Relaxed structures from a DFT study of SiH2Cl2 adsorbed on Co/Si-terminated CoSi2(110)

They can include metastable forms and reference structures, such as a clean host or a free molecule. Learned potentials proposed many of the starting structures, and made any amorphous part.

A slab (Cl2Co30H2Si61), relaxed in rev-vdW-DF2 with the first 54 atoms held:
95
Lattice="11.3475 0 0 -3.7825 10.6985 0 0 0 25" pbc="T T F"
Co 0 0 6
Si 6.935 0.446 6
Si 9.456 1.337 6
Co 5.043 1.783 6
Si 0.63 2.229 6
Si 3.152 3.12 6
Co -1.261 3.566 6
Si 5.674 4.012 6
Si 8.195 4.904 6
Co 3.783 5.349 6
Si -0.63 5.795 6
Si 1.891 6.687 6
Co -2.522 7.132 6
Si 4.413 7.578 6
Si 6.935 8.47 6
Co 2.522 8.915 6
Si -1.891 9.361 6
Si 0.63 10.253 6
Si 1.261 0.446 7.891
Co 8.195 0.892 7.891
Si 3.783 1.337 7.891
Si 6.304 2.229 7.891
Co 1.891 2.675 7.891
Si 8.826 3.12 7.891
Si 0 4.012 7.891
Co 6.935 4.458 7.891
Si 2.522 4.904 7.891
Si 5.043 5.795 7.891
Co 0.63 6.241 7.891
Si 7.565 6.687 7.891
Si -1.261 7.578 7.891
Co 5.674 8.024 7.891
Si 1.261 8.47 7.891
Si 3.782 9.361 7.891
Co -0.63 9.807 7.891
Si 6.304 10.253 7.891
Co 0 0 9.783
Si 6.935 0.446 9.783
Si 9.456 1.337 9.783
Co 5.043 1.783 9.783
Si 0.63 2.229 9.783
Si 3.152 3.12 9.783
Co -1.261 3.566 9.783
Si 5.674 4.012 9.783
Si 8.195 4.904 9.783
Co 3.783 5.349 9.783
Si -0.63 5.795 9.783
Si 1.891 6.687 9.783
Co -2.522 7.132 9.783
Si 4.413 7.578 9.783
Si 6.935 8.47 9.783
Co 2.522 8.915 9.783
Si -1.891 9.361 9.783
Si 0.63 10.253 9.783
Co 1.864 2.689 11.621
Co 0.632 6.233 11.603
Co -0.616 9.802 11.608
Si 1.27 0.433 11.662
Co 8.21 0.908 11.709
Si 3.759 1.343 11.68
Si 6.286 2.213 11.697
Si 8.863 3.127 11.705
Si -0.018 4.015 11.71
Si 2.521 4.905 11.705
Si 5.027 5.797 11.693
Si 7.569 6.713 11.671
Si -1.254 7.58 11.673
Co 5.661 8.023 11.666
Si 1.272 8.456 11.699
Si 3.767 9.364 11.698
Si 6.321 10.245 11.68
Co 6.953 4.453 11.752
Si 8.347 4.96 13.447
Co 0.028 0.015 13.543
Si 6.851 0.415 13.504
Si 9.551 1.362 13.495
Co 4.986 1.754 13.545
Si 5.539 3.965 13.461
Co -2.496 7.155 13.538
Si 4.374 7.557 13.512
Si 6.988 8.492 13.504
Si -1.844 9.389 13.536
Si 0.738 2.201 13.582
Si 3.067 3.08 13.598
Co 3.746 5.343 13.571
Si -0.555 5.889 13.572
Si 1.802 6.659 13.585
Co 2.505 8.894 13.572
Si 0.564 10.208 13.562
Co -1.228 3.592 13.719
H 0.066 3.423 14.628
Si 9.349 3.525 15.839
Cl 7.245 3.774 16.164
H -1.462 4.594 16.731
Cl 9.772 1.752 16.879

A slab (Cl2Co30H2Si61), relaxed in rev-vdW-DF2 with the first 54 atoms held:
95
Lattice="11.3475 0 0 -3.7825 10.6985 0 0 0 25" pbc="T T F"
Co 0 0 6
Si 6.935 0.446 6
Si 9.456 1.337 6
Co 5.043 1.783 6
Si 0.63 2.229 6
Si 3.152 3.12 6
Co -1.261 3.566 6
Si 5.674 4.012 6
Si 8.195 4.904 6
Co 3.783 5.349 6
Si -0.63 5.795 6
Si 1.891 6.687 6
Co -2.522 7.132 6
Si 4.413 7.578 6
Si 6.935 8.47 6
Co 2.522 8.915 6
Si -1.891 9.361 6
Si 0.63 10.253 6
Si 1.261 0.446 7.891
Co 8.195 0.892 7.891
Si 3.783 1.337 7.891
Si 6.304 2.229 7.891
Co 1.891 2.675 7.891
Si 8.826 3.12 7.891
Si 0 4.012 7.891
Co 6.935 4.458 7.891
Si 2.522 4.904 7.891
Si 5.043 5.795 7.891
Co 0.63 6.241 7.891
Si 7.565 6.687 7.891
Si -1.261 7.578 7.891
Co 5.674 8.024 7.891
Si 1.261 8.47 7.891
Si 3.782 9.361 7.891
Co -0.63 9.807 7.891
Si 6.304 10.253 7.891
Co 0 0 9.783
Si 6.935 0.446 9.783
Si 9.456 1.337 9.783
Co 5.043 1.783 9.783
Si 0.63 2.229 9.783
Si 3.152 3.12 9.783
Co -1.261 3.566 9.783
Si 5.674 4.012 9.783
Si 8.195 4.904 9.783
Co 3.783 5.349 9.783
Si -0.63 5.795 9.783
Si 1.891 6.687 9.783
Co -2.522 7.132 9.783
Si 4.413 7.578 9.783
Si 6.935 8.47 9.783
Co 2.522 8.915 9.783
Si -1.891 9.361 9.783
Si 0.63 10.253 9.783
Co 1.891 2.7 11.624
Co 6.898 4.466 11.641
Co 0.653 6.233 11.605
Co -0.646 9.799 11.623
Si 1.26 0.469 11.693
Co 8.216 0.901 11.689
Si 3.774 1.337 11.679
Si 6.292 2.218 11.67
Si 8.823 3.157 11.701
Si -0.013 4.02 11.713
Si 2.551 4.913 11.724
Si 5.01 5.777 11.706
Si 7.595 6.672 11.711
Si -1.251 7.555 11.703
Co 5.682 8.007 11.698
Si 1.262 8.472 11.677
Si 3.78 9.37 11.674
Si 6.326 10.245 11.698
Si 6.854 0.43 13.486
Si 9.552 1.396 13.493
Co 5.015 1.799 13.538
Si 4.333 7.586 13.48
Si 7.028 8.48 13.52
Co 2.505 8.914 13.539
Si 0.596 10.259 13.534
Co 0.034 0.013 13.557
Si 0.682 2.28 13.594
Si 3.096 3.09 13.571
Co -1.27 3.634 13.578
Si 5.71 3.984 13.567
Si 8.111 4.859 13.58
Si -0.494 5.851 13.596
Si 1.844 6.671 13.562
Co -2.479 7.073 13.581
Si -1.85 9.34 13.552
Co 3.755 5.35 13.726
H 5.067 5.237 14.607
Si 2.948 5.083 15.855
H 1.533 4.705 16.135
Cl 4.05 3.645 16.923
Cl 3.224 6.862 16.938

A slab (Cl2Co30H2Si61), relaxed in rev-vdW-DF2 with the first 54 atoms held:
95
Lattice="11.3475 0 0 -3.7825 10.6985 0 0 0 25" pbc="T T F"
Co 0 0 6
Si 6.935 0.446 6
Si 9.456 1.337 6
Co 5.043 1.783 6
Si 0.63 2.229 6
Si 3.152 3.12 6
Co -1.261 3.566 6
Si 5.674 4.012 6
Si 8.195 4.904 6
Co 3.783 5.349 6
Si -0.63 5.795 6
Si 1.891 6.687 6
Co -2.522 7.132 6
Si 4.413 7.578 6
Si 6.935 8.47 6
Co 2.522 8.915 6
Si -1.891 9.361 6
Si 0.63 10.253 6
Si 1.261 0.446 7.891
Co 8.195 0.892 7.891
Si 3.783 1.337 7.891
Si 6.304 2.229 7.891
Co 1.891 2.675 7.891
Si 8.826 3.12 7.891
Si 0 4.012 7.891
Co 6.935 4.458 7.891
Si 2.522 4.904 7.891
Si 5.043 5.795 7.891
Co 0.63 6.241 7.891
Si 7.565 6.687 7.891
Si -1.261 7.578 7.891
Co 5.674 8.024 7.891
Si 1.261 8.47 7.891
Si 3.782 9.361 7.891
Co -0.63 9.807 7.891
Si 6.304 10.253 7.891
Co 0 0 9.783
Si 6.935 0.446 9.783
Si 9.456 1.337 9.783
Co 5.043 1.783 9.783
Si 0.63 2.229 9.783
Si 3.152 3.12 9.783
Co -1.261 3.566 9.783
Si 5.674 4.012 9.783
Si 8.195 4.904 9.783
Co 3.783 5.349 9.783
Si -0.63 5.795 9.783
Si 1.891 6.687 9.783
Co -2.522 7.132 9.783
Si 4.413 7.578 9.783
Si 6.935 8.47 9.783
Co 2.522 8.915 9.783
Si -1.891 9.361 9.783
Si 0.63 10.253 9.783
Co 8.207 0.918 11.622
Co 6.944 4.445 11.602
Co 5.658 8.024 11.608
Si 1.252 0.43 11.68
Si 3.793 1.347 11.699
Si 6.299 2.228 11.708
Co 1.868 2.68 11.711
Si 8.842 3.127 11.709
Si -0.035 4 11.703
Si 2.547 4.901 11.7
Si 5.06 5.789 11.685
Si 7.554 6.684 11.671
Si -1.282 7.598 11.671
Si 1.275 8.477 11.69
Si 3.781 9.383 11.691
Co -0.619 9.812 11.665
Si 6.305 10.243 11.662
Co 0.62 6.227 11.756
Si -0.788 5.749 13.448
Si 0.533 2.192 13.488
Si 3.235 3.144 13.499
Si 2.032 6.729 13.464
Co 8.785 7.138 13.537
Si 6.879 8.463 13.534
Si -1.948 9.353 13.503
Si 0.673 10.266 13.512
Co 7.535 10.696 13.544
Si 7.018 0.471 13.579
Si 9.385 1.243 13.588
Co 5.069 1.784 13.578
Si 5.773 4.03 13.59
Si 8.083 4.928 13.57
Co 3.851 5.353 13.553
Si 4.489 7.61 13.576
Co 2.548 8.938 13.561
Co 10.046 3.567 13.716
H 9.14 2.624 14.623
Si -0.65 4 15.832
Cl 0.8 5.552 16.154
H 9.61 4.466 16.741
Cl 0.188 2.37 16.856

A slab (Cl2Co30H2Si61), relaxed in rev-vdW-DF2 with the first 54 atoms held:
95
Lattice="11.3475 0 0 -3.7825 10.6985 0 0 0 25" pbc="T T F"
Co 0 0 6
Si 6.935 0.446 6
Si 9.456 1.337 6
Co 5.043 1.783 6
Si 0.63 2.229 6
Si 3.152 3.12 6
Co -1.261 3.566 6
Si 5.674 4.012 6
Si 8.195 4.904 6
Co 3.783 5.349 6
Si -0.63 5.795 6
Si 1.891 6.687 6
Co -2.522 7.132 6
Si 4.413 7.578 6
Si 6.935 8.47 6
Co 2.522 8.915 6
Si -1.891 9.361 6
Si 0.63 10.253 6
Si 1.261 0.446 7.891
Co 8.195 0.892 7.891
Si 3.783 1.337 7.891
Si 6.304 2.229 7.891
Co 1.891 2.675 7.891
Si 8.826 3.12 7.891
Si 0 4.012 7.891
Co 6.935 4.458 7.891
Si 2.522 4.904 7.891
Si 5.043 5.795 7.891
Co 0.63 6.241 7.891
Si 7.565 6.687 7.891
Si -1.261 7.578 7.891
Co 5.674 8.024 7.891
Si 1.261 8.47 7.891
Si 3.782 9.361 7.891
Co -0.63 9.807 7.891
Si 6.304 10.253 7.891
Co 0 0 9.783
Si 6.935 0.446 9.783
Si 9.456 1.337 9.783
Co 5.043 1.783 9.783
Si 0.63 2.229 9.783
Si 3.152 3.12 9.783
Co -1.261 3.566 9.783
Si 5.674 4.012 9.783
Si 8.195 4.904 9.783
Co 3.783 5.349 9.783
Si -0.63 5.795 9.783
Si 1.891 6.687 9.783
Co -2.522 7.132 9.783
Si 4.413 7.578 9.783
Si 6.935 8.47 9.783
Co 2.522 8.915 9.783
Si -1.891 9.361 9.783
Si 0.63 10.253 9.783
Co 8.186 0.904 11.605
Co 6.922 4.433 11.621
Co 5.692 8.026 11.605
Si 1.237 0.442 11.698
Si 3.815 1.345 11.693
Si 6.288 2.222 11.706
Si 8.827 3.12 11.707
Si -0.015 4.009 11.698
Si 2.527 4.927 11.673
Si 5.048 5.811 11.651
Co 0.616 6.235 11.657
Si 7.568 6.666 11.691
Si -1.275 7.57 11.694
Si 1.282 8.446 11.668
Si 3.797 9.365 11.666
Si 6.287 10.259 11.685
Co 1.913 2.671 11.755
Co -0.618 9.819 11.757
Si 0.795 10.297 13.442
Si 0.498 2.185 13.475
Si 3.301 3.184 13.457
Co 3.825 5.366 13.53
Si -0.658 5.784 13.518
Si 1.95 6.693 13.501
Si 4.476 7.591 13.538
Co 2.57 8.909 13.523
Si -2.035 9.318 13.467
Si 7.043 0.418 13.579
Si 9.353 1.317 13.595
Co 10.051 3.571 13.577
Si 5.754 4.118 13.598
Si 8.11 4.884 13.573
Co 8.802 7.106 13.564
Si 6.858 8.429 13.572
Co 7.495 10.683 13.557
Co 5.086 1.776 13.713
H 6.027 2.738 14.583
Si 4.25 1.376 15.757
Cl -0.265 10.092 16.173
Cl 2.565 2.55 16.342
H 5.17 1.569 16.916

A slab (Cl2Co30H2Si61), relaxed in rev-vdW-DF2 with the first 54 atoms held:
95
Lattice="11.3475 0 0 -3.7825 10.6985 0 0 0 25" pbc="T T F"
Co 0 0 6
Si 6.935 0.446 6
Si 9.456 1.337 6
Co 5.043 1.783 6
Si 0.63 2.229 6
Si 3.152 3.12 6
Co -1.261 3.566 6
Si 5.674 4.012 6
Si 8.195 4.904 6
Co 3.783 5.349 6
Si -0.63 5.795 6
Si 1.891 6.687 6
Co -2.522 7.132 6
Si 4.413 7.578 6
Si 6.935 8.47 6
Co 2.522 8.915 6
Si -1.891 9.361 6
Si 0.63 10.253 6
Si 1.261 0.446 7.891
Co 8.195 0.892 7.891
Si 3.783 1.337 7.891
Si 6.304 2.229 7.891
Co 1.891 2.675 7.891
Si 8.826 3.12 7.891
Si 0 4.012 7.891
Co 6.935 4.458 7.891
Si 2.522 4.904 7.891
Si 5.043 5.795 7.891
Co 0.63 6.241 7.891
Si 7.565 6.687 7.891
Si -1.261 7.578 7.891
Co 5.674 8.024 7.891
Si 1.261 8.47 7.891
Si 3.782 9.361 7.891
Co -0.63 9.807 7.891
Si 6.304 10.253 7.891
Co 0 0 9.783
Si 6.935 0.446 9.783
Si 9.456 1.337 9.783
Co 5.043 1.783 9.783
Si 0.63 2.229 9.783
Si 3.152 3.12 9.783
Co -1.261 3.566 9.783
Si 5.674 4.012 9.783
Si 8.195 4.904 9.783
Co 3.783 5.349 9.783
Si -0.63 5.795 9.783
Si 1.891 6.687 9.783
Co -2.522 7.132 9.783
Si 4.413 7.578 9.783
Si 6.935 8.47 9.783
Co 2.522 8.915 9.783
Si -1.891 9.361 9.783
Si 0.63 10.253 9.783
Co 8.201 0.909 11.645
Co 1.875 2.68 11.612
Co 6.95 4.45 11.634
Co 0.627 6.225 11.613
Co -0.63 9.809 11.627
Si 1.254 0.449 11.693
Si 3.781 1.351 11.695
Si 6.288 2.228 11.7
Si 2.528 4.9 11.698
Si 5.043 5.773 11.689
Si 7.583 6.68 11.691
Si -1.261 7.575 11.691
Co 5.673 8.022 11.689
Si 1.262 8.458 11.688
Si 3.77 9.376 11.686
Si 6.312 10.263 11.687
Si 8.866 3.139 11.754
Si -0.035 3.998 11.757
Si 6.92 0.448 13.537
Si 9.451 1.312 13.521
Si 8.152 4.913 13.542
Si -0.556 5.836 13.548
Si 4.329 7.541 13.481
Si 7.019 8.495 13.487
Co 2.503 8.919 13.55
Si -1.86 9.371 13.549
Si 0.599 10.257 13.537
Co 0.007 0.021 13.564
Co 5.031 1.798 13.567
Si 0.71 2.242 13.566
Si 3.085 3.082 13.569
Si 5.698 4.027 13.551
Co 3.781 5.318 13.56
Si 1.849 6.662 13.568
Co -2.496 7.116 13.564
Co -1.257 3.575 13.707
Cl 9.933 3.437 16.217
H 1.363 4.294 16.169
H -0.309 6.071 16.741
Si 0.14 4.671 16.912
Cl 0.376 4.268 18.91
